Relaxed crystal structures

HfZr2C (I4/mmm), relaxed in r2SCAN:
{"group": "I4/mmm", "cell": {"a": 3.291, "c": 13.496}, "sites": [["Hf", "2a", 0, 0, 0], ["Zr", "4e", 0, 0, 0.3278], ["C", "2b", 0, 0, 0.5]]}

HfZr2C (Fddd), relaxed in r2SCAN:
{"group": "Fddd", "origin": 1, "cell": {"a": 6.408, "b": 9.693, "c": 19.623}, "sites": [["Hf", "16e", 0.2432, 0, 0], ["Zr", "32h", 0.0033, 0.238, 0.0857], ["C", "16g", 0, 0, 0.0815]]}

HfZr2C (C2/m), no spin, relaxed in r2SCAN:
{"group": "C2/m", "cell": {"a": 5.788, "b": 9.878, "c": 5.303, "beta": 90.19}, "sites": [["Hf", "4i", 0.347, 0, 0.2402], ["Zr", "8j", 0.8298, 0.1708, 0.2418], ["C", "4g", 0, 0.3346, 0]]}

HfZr2C (R-3m), relaxed in r2SCAN:
{"group": "R-3m", "cell": {"a": 3.291, "c": 47.401}, "sites": [["Hf", "6c", 0, 0, 0.3037], ["Zr", "6c", 0, 0, 0.0831], ["Zr", "6c", 0, 0, 0.1929], ["C", "6c", 0, 0, 0.3883]]}

HfZr2C (P-31m), relaxed in r2SCAN:
{"group": "P-31m", "cell": {"a": 5.679, "c": 18.515}, "sites": [["C", "1a", 0, 0, 0], ["Hf", "6k", 0.3216, 0, 0.0762], ["C", "6k", 0.6669, 0, 0.1435], ["Zr", "2e", 0, 0, 0.2168], ["Zr", "4h", "1/3", "2/3", 0.2142], ["Zr", "6k", 0.3326, 0, 0.3628], ["Hf", "1b", 0, 0, 0.5], ["Zr", "2d", "1/3", "2/3", 0.5]]}

HfZr2C (Cm), relaxed in r2SCAN:
{"group": "Cm", "cell": {"a": 5.687, "b": 9.843, "c": 47.413, "beta": 92.37}, "sites": [["Zr", "2a", 0, 0, 0], ["Zr", "4b", 0.0002, 0.3334, 0.0013], ["C", "2a", 0.6771, 0, 0.029], ["C", "4b", 0.6762, 0.3337, 0.029], ["Hf", "2a", 0.34, 0, 0.0553], ["Hf", "4b", 0.3582, 0.3391, 0.0552], ["C", "2a", 0.0285, 0, 0.0849], ["Hf", "2a", 0.7158, 0, 0.114], ["Hf", "4b", 0.6976, 0.3395, 0.1149], ["C", "2a", 0.3797, 0, 0.1413], ["C", "4b", 0.3796, 0.3338, 0.1413], ["Hf", "2a", 0.043, 0, 0.169], ["Hf", "4b", 0.0617, 0.3393, 0.1679], ["C", "2a", 0.7296, 0, 0.1978], ["Hf", "2a", 0.4162, 0, 0.2265], ["Hf", "4b", 0.3975, 0.3393, 0.2275], ["C", "2a", 0.0796, 0, 0.2541], ["C", "4b", 0.0795, 0.3338, 0.2541], ["Hf", "2a", 0.7433, 0, 0.2816], ["Hf", "4b", 0.7615, 0.3395, 0.2807], ["C", "2a", 0.4305, 0, 0.3104], ["Hf", "2a", 0.1194, 0, 0.34], ["Hf", "4b", 0.1008, 0.3393, 0.3401], ["C", "2a", 0.7833, 0, 0.3666], ["C", "4b", 0.7825, 0.333, 0.3666], ["Zr", "2a", 0.459, 0, 0.3946], ["Zr", "4b", 0.4587, 0.3335, 0.3933], ["Zr", "2a", 0.8136, 0, 0.4552], ["Zr", "4b", 0.8128, 0.333, 0.4552], ["C", "2a", 0.4889, 0, 0.4818], ["C", "4b", 0.4889, 0.3333, 0.4817], ["Zr", "2a", 0.1654, 0, 0.5095], ["Zr", "4b", 0.165, 0.3334, 0.5095], ["Zr", "2a", 0.8518, 0, 0.5669], ["Zr", "4b", 0.8518, 0.3333, 0.567], ["Zr", "2a", 0.2016, 0, 0.6202], ["Zr", "4b", 0.2038, 0.3341, 0.6202], ["Zr", "2a", 0.8883, 0, 0.6745], ["Zr", "4b", 0.8884, 0.3333, 0.6742], ["Zr", "2a", 0.2427, 0, 0.7283], ["Zr", "4b", 0.2385, 0.3319, 0.7284], ["Zr", "2a", 0.9252, 0, 0.7819], ["Zr", "4b", 0.9251, 0.3334, 0.7824], ["Zr", "2a", 0.2721, 0, 0.8363], ["Zr", "4b", 0.2792, 0.3357, 0.8363], ["Zr", "2a", 0.9622, 0, 0.8912], ["Zr", "4b", 0.9622, 0.3332, 0.8899], ["Zr", "2a", 0.3222, 0, 0.9437], ["Zr", "4b", 0.3097, 0.3291, 0.9437]]}

HfZr2C (C2221), relaxed in r2SCAN:
{"group": "C222_1", "cell": {"a": 5.743, "b": 9.837, "c": 5.325}, "sites": [["Hf", "4a", 0.3479, 0, 0], ["Zr", "8c", 0.8283, 0.173, -0.0001], ["C", "4b", 0, 0.3366, 0.25]]}

HfZr2C (Cm), relaxed in r2SCAN:
{"group": "Cm", "cell": {"a": 5.696, "b": 9.829, "c": 49.932, "beta": 90.3}, "sites": [["Zr", "2a", 0, 0, 0], ["Zr", "4b", 0, 0.3335, 0.0012], ["C", "2a", 0.6684, 0, 0.0276], ["C", "4b", 0.6676, 0.3337, 0.0275], ["Hf", "2a", 0.323, 0, 0.0525], ["Hf", "4b", 0.3422, 0.3387, 0.0524], ["C", "2a", 0.0037, 0, 0.0806], ["Zr", "2a", 0.6753, 0, 0.1081], ["Hf", "4b", 0.6567, 0.3396, 0.1094], ["C", "2a", 0.331, 0, 0.1346], ["C", "4b", 0.3308, 0.3322, 0.1346], ["Zr", "2a", 0.9856, 0, 0.1612], ["Hf", "4b", 0.0055, 0.3391, 0.1598], ["C", "2a", 0.6581, 0, 0.1886], ["Zr", "2a", 0.3312, 0, 0.2159], ["Hf", "4b", 0.3116, 0.3392, 0.2173], ["C", "2a", -0.014, 0, 0.2425], ["C", "4b", -0.014, 0.3321, 0.2425], ["Zr", "2a", 0.6405, 0, 0.2691], ["Hf", "4b", 0.6605, 0.3392, 0.2678], ["C", "2a", 0.3133, 0, 0.2965], ["Zr", "2a", -0.0145, 0, 0.3238], ["Hf", "4b", 0.9662, 0.3389, 0.3252], ["C", "2a", 0.6383, 0, 0.3506], ["C", "4b", 0.6416, 0.3331, 0.3506], ["Hf", "2a", 0.2957, 0, 0.3765], ["Hf", "4b", 0.3148, 0.3396, 0.3756], ["C", "2a", -0.0256, 0, 0.4039], ["Hf", "2a", 0.6548, 0, 0.432], ["Hf", "4b", 0.6355, 0.3394, 0.4321], ["C", "2a", 0.3098, 0, 0.4571], ["C", "4b", 0.3097, 0.3333, 0.4571], ["Zr", "2a", -0.0224, 0, 0.4843], ["Zr", "4b", -0.0223, 0.3334, 0.4828], ["Zr", "2a", 0.3235, 0, 0.5382], ["Zr", "4b", 0.3067, 0.3278, 0.5382], ["Zr", "2a", -0.0177, 0, 0.5874], ["Zr", "4b", -0.0178, 0.3334, 0.5891], ["Zr", "2a", 0.3107, 0, 0.6399], ["Zr", "4b", 0.3197, 0.3363, 0.6399], ["Zr", "2a", -0.0135, 0, 0.6915], ["Zr", "4b", -0.0133, 0.3332, 0.6909], ["Zr", "2a", 0.3252, 0, 0.7422], ["Zr", "4b", 0.3188, 0.3312, 0.7422], ["Zr", "2a", -0.0089, 0, 0.793], ["Zr", "4b", -0.0092, 0.3335, 0.7936], ["Zr", "2a", 0.3211, 0, 0.8447], ["Zr", "4b", 0.3274, 0.3355, 0.8446], ["Zr", "2a", -0.0053, 0, 0.8966], ["Zr", "4b", -0.005, 0.3332, 0.8956], ["Zr", "2a", 0.3362, 0, 0.9466], ["Zr", "4b", 0.326, 0.3299, 0.9466]]}

HfZr2C (Cm), relaxed in r2SCAN:
{"group": "Cm", "cell": {"a": 5.691, "b": 9.834, "c": 52.617, "beta": 94.31}, "sites": [["Zr", "2a", 0, 0, 0], ["Zr", "4b", 0.0012, 0.3335, 0.0015], ["C", "2a", 0.6848, 0, 0.0259], ["C", "4b", 0.6848, 0.3333, 0.0258], ["Hf", "2a", 0.3548, 0, 0.0497], ["Hf", "4b", 0.3747, 0.3391, 0.0497], ["C", "2a", 0.0537, 0, 0.0765], ["Zr", "2a", 0.7423, 0, 0.1026], ["Hf", "4b", 0.7248, 0.3396, 0.1038], ["C", "2a", 0.4144, 0, 0.1279], ["C", "4b", 0.4145, 0.3322, 0.1278], ["Zr", "2a", 0.0855, 0, 0.1531], ["Hf", "4b", 0.1045, 0.339, 0.1519], ["C", "2a", 0.7751, 0, 0.1792], ["Zr", "2a", 0.4651, 0, 0.2054], ["Hf", "4b", 0.4459, 0.3389, 0.2065], ["C", "2a", 0.136, 0, 0.2305], ["C", "4b", 0.1359, 0.3319, 0.2305], ["Zr", "2a", 0.8088, 0, 0.2557], ["Hf", "4b", 0.8255, 0.3395, 0.2545], ["C", "2a", 0.4979, 0, 0.2821], ["Hf", "2a", 0.1982, 0, 0.3092], ["Hf", "4b", 0.1779, 0.3392, 0.3082], ["C", "2a", 0.8663, 0, 0.3324], ["C", "4b", 0.8692, 0.3329, 0.3324], ["Hf", "2a", 0.5675, 0, 0.3584], ["Hf", "4b", 0.5465, 0.3268, 0.3577], ["C", "4b", 0.238, 0.3333, 0.3835], ["Hf", "2a", 0.91, 0, 0.4099], ["Hf", "4b", 0.9291, 0.3268, 0.4099], ["C", "2a", 0.6075, 0, 0.4349], ["C", "4b", 0.6066, 0.3331, 0.4348], ["Zr", "2a", 0.2903, 0, 0.4584], ["Zr", "4b", 0.2906, 0.3332, 0.4596], ["Zr", "2a", 0.657, 0, 0.5116], ["Zr", "4b", 0.6599, 0.3343, 0.5116], ["Zr", "2a", 0.3592, 0, 0.5595], ["Zr", "4b", 0.3597, 0.3331, 0.5594], ["Zr", "2a", 0.7269, 0, 0.6082], ["Zr", "4b", 0.7259, 0.333, 0.6083], ["Zr", "2a", 0.4289, 0, 0.6571], ["Zr", "4b", 0.4271, 0.334, 0.6571], ["Zr", "2a", 0.7938, 0, 0.7059], ["Zr", "4b", 0.7942, 0.3336, 0.7056], ["Zr", "2a", 0.4932, 0, 0.7546], ["Zr", "4b", 0.4968, 0.3321, 0.7546], ["Zr", "2a", 0.8621, 0, 0.8029], ["Zr", "4b", 0.862, 0.3332, 0.8033], ["Zr", "2a", 0.5685, 0, 0.8519], ["Zr", "4b", 0.5606, 0.3359, 0.8519], ["Zr", "2a", 0.931, 0, 0.9018], ["Zr", "4b", 0.9298, 0.3334, 0.9003], ["Zr", "2a", 0.6196, 0, 0.9486], ["Zr", "4b", 0.6363, 0.3278, 0.9487]]}

HfZr2C (Cm), no spin, relaxed in r2SCAN:
{"group": "Cm", "cell": {"a": 5.713, "b": 9.886, "c": 49.819, "beta": 90.1}, "sites": [["Zr", "2a", 0, 0, 0], ["Zr", "4b", -0.0001, 0.3334, 0.0011], ["C", "2a", 0.6683, 0, 0.027], ["C", "4b", 0.6662, 0.334, 0.027], ["Zr", "2a", 0.3222, 0, 0.0529], ["Zr", "4b", 0.3399, 0.3389, 0.0528], ["C", "2a", 0.0005, 0, 0.0818], ["Zr", "2a", 0.6775, 0, 0.1102], ["Zr", "4b", 0.6598, 0.3393, 0.1111], ["C", "2a", 0.3329, 0, 0.1368], ["C", "4b", 0.3329, 0.3345, 0.1368], ["Zr", "2a", 0.9878, 0, 0.1635], ["Zr", "4b", 0.0061, 0.3391, 0.1626], ["C", "2a", 0.6645, 0, 0.1918], ["Zr", "2a", 0.3414, 0, 0.22], ["Zr", "4b", 0.3232, 0.3392, 0.221], ["C", "2a", -0.0036, 0, 0.2468], ["C", "4b", -0.0036, 0.3344, 0.2468], ["Zr", "2a", 0.6513, 0, 0.2735], ["Zr", "4b", 0.6696, 0.3392, 0.2725], ["C", "2a", 0.3282, 0, 0.3017], ["Zr", "2a", 0.0051, 0, 0.33], ["Zr", "4b", 0.9868, 0.3391, 0.3309], ["C", "2a", 0.6601, 0, 0.3567], ["C", "4b", 0.6599, 0.3345, 0.3567], ["Zr", "2a", 0.3154, 0, 0.3834], ["Zr", "4b", 0.333, 0.3392, 0.3825], ["C", "2a", -0.0076, 0, 0.4115], ["Zr", "2a", 0.6717, 0, 0.4406], ["Zr", "4b", 0.6528, 0.3393, 0.4406], ["C", "2a", 0.3254, 0, 0.4666], ["C", "4b", 0.3265, 0.3337, 0.4667], ["Zr", "2a", -0.0067, 0, 0.4933], ["Zr", "4b", -0.0068, 0.3334, 0.4918], ["Zr", "2a", 0.3413, 0, 0.5476], ["Zr", "4b", 0.3209, 0.3265, 0.5476], ["Hf", "2a", -0.005, 0, 0.5959], ["Hf", "4b", -0.0047, 0.3333, 0.5976], ["Hf", "2a", 0.321, 0, 0.647], ["Hf", "4b", 0.333, 0.3373, 0.647], ["Hf", "2a", -0.0034, 0, 0.6973], ["Hf", "4b", -0.0034, 0.3333, 0.6961], ["Hf", "2a", 0.3392, 0, 0.7463], ["Hf", "4b", 0.3258, 0.3289, 0.7463], ["Hf", "2a", -0.002, 0, 0.7952], ["Hf", "4b", -0.0022, 0.3334, 0.7966], ["Hf", "2a", 0.3227, 0, 0.8456], ["Hf", "4b", 0.336, 0.3378, 0.8456], ["Hf", "2a", -0.0011, 0, 0.8967], ["Zr", "4b", -0.0009, 0.3332, 0.8955], ["Zr", "2a", 0.3393, 0, 0.9463], ["Zr", "4b", 0.3297, 0.3301, 0.9463]]}

HfZr2C (R3m), relaxed in r2SCAN:
{"group": "R3m", "cell": {"a": 6.573, "c": 47.662}, "sites": [["Hf", "3a", 0, 0, 0.3626], ["Hf", "9b", 0.5081, 0.4919, 0.3608], ["Hf", "3a", 0, 0, 0.6358], ["Hf", "9b", 0.4956, 0.5044, 0.6363], ["Zr", "3a", 0, 0, 0.0817], ["Zr", "9b", 0.494, 0.506, 0.083], ["Zr", "3a", 0, 0, 0.9156], ["Zr", "9b", 0.4992, 0.5008, 0.9164], ["Zr", "3a", 0, 0, 0.192], ["Zr", "9b", 0.5013, 0.4987, 0.1916], ["Zr", "3a", 0, 0, 0.8054], ["Zr", "9b", 0.4995, 0.5005, 0.8066], ["C", "3a", 0, 0, 0.2771], ["C", "9b", 0.4994, 0.5006, 0.2768], ["C", "3a", 0, 0, -0.0007], ["C", "9b", 0.5005, 0.4995, 0.7207]]}

HfZr2C (R-3m), relaxed in r2SCAN:
{"group": "R-3m", "cell": {"a": 3.283, "c": 94.247}, "sites": [["Hf", "6c", 0, 0, 0.1517], ["Hf", "6c", 0, 0, 0.2091], ["Zr", "6c", 0, 0, 0.2659], ["Zr", "6c", 0, 0, 0.3198], ["Zr", "6c", 0, 0, 0.3741], ["Zr", "6c", 0, 0, 0.43], ["C", "6c", 0, 0, 0.1099], ["C", "6c", 0, 0, 0.4724]]}
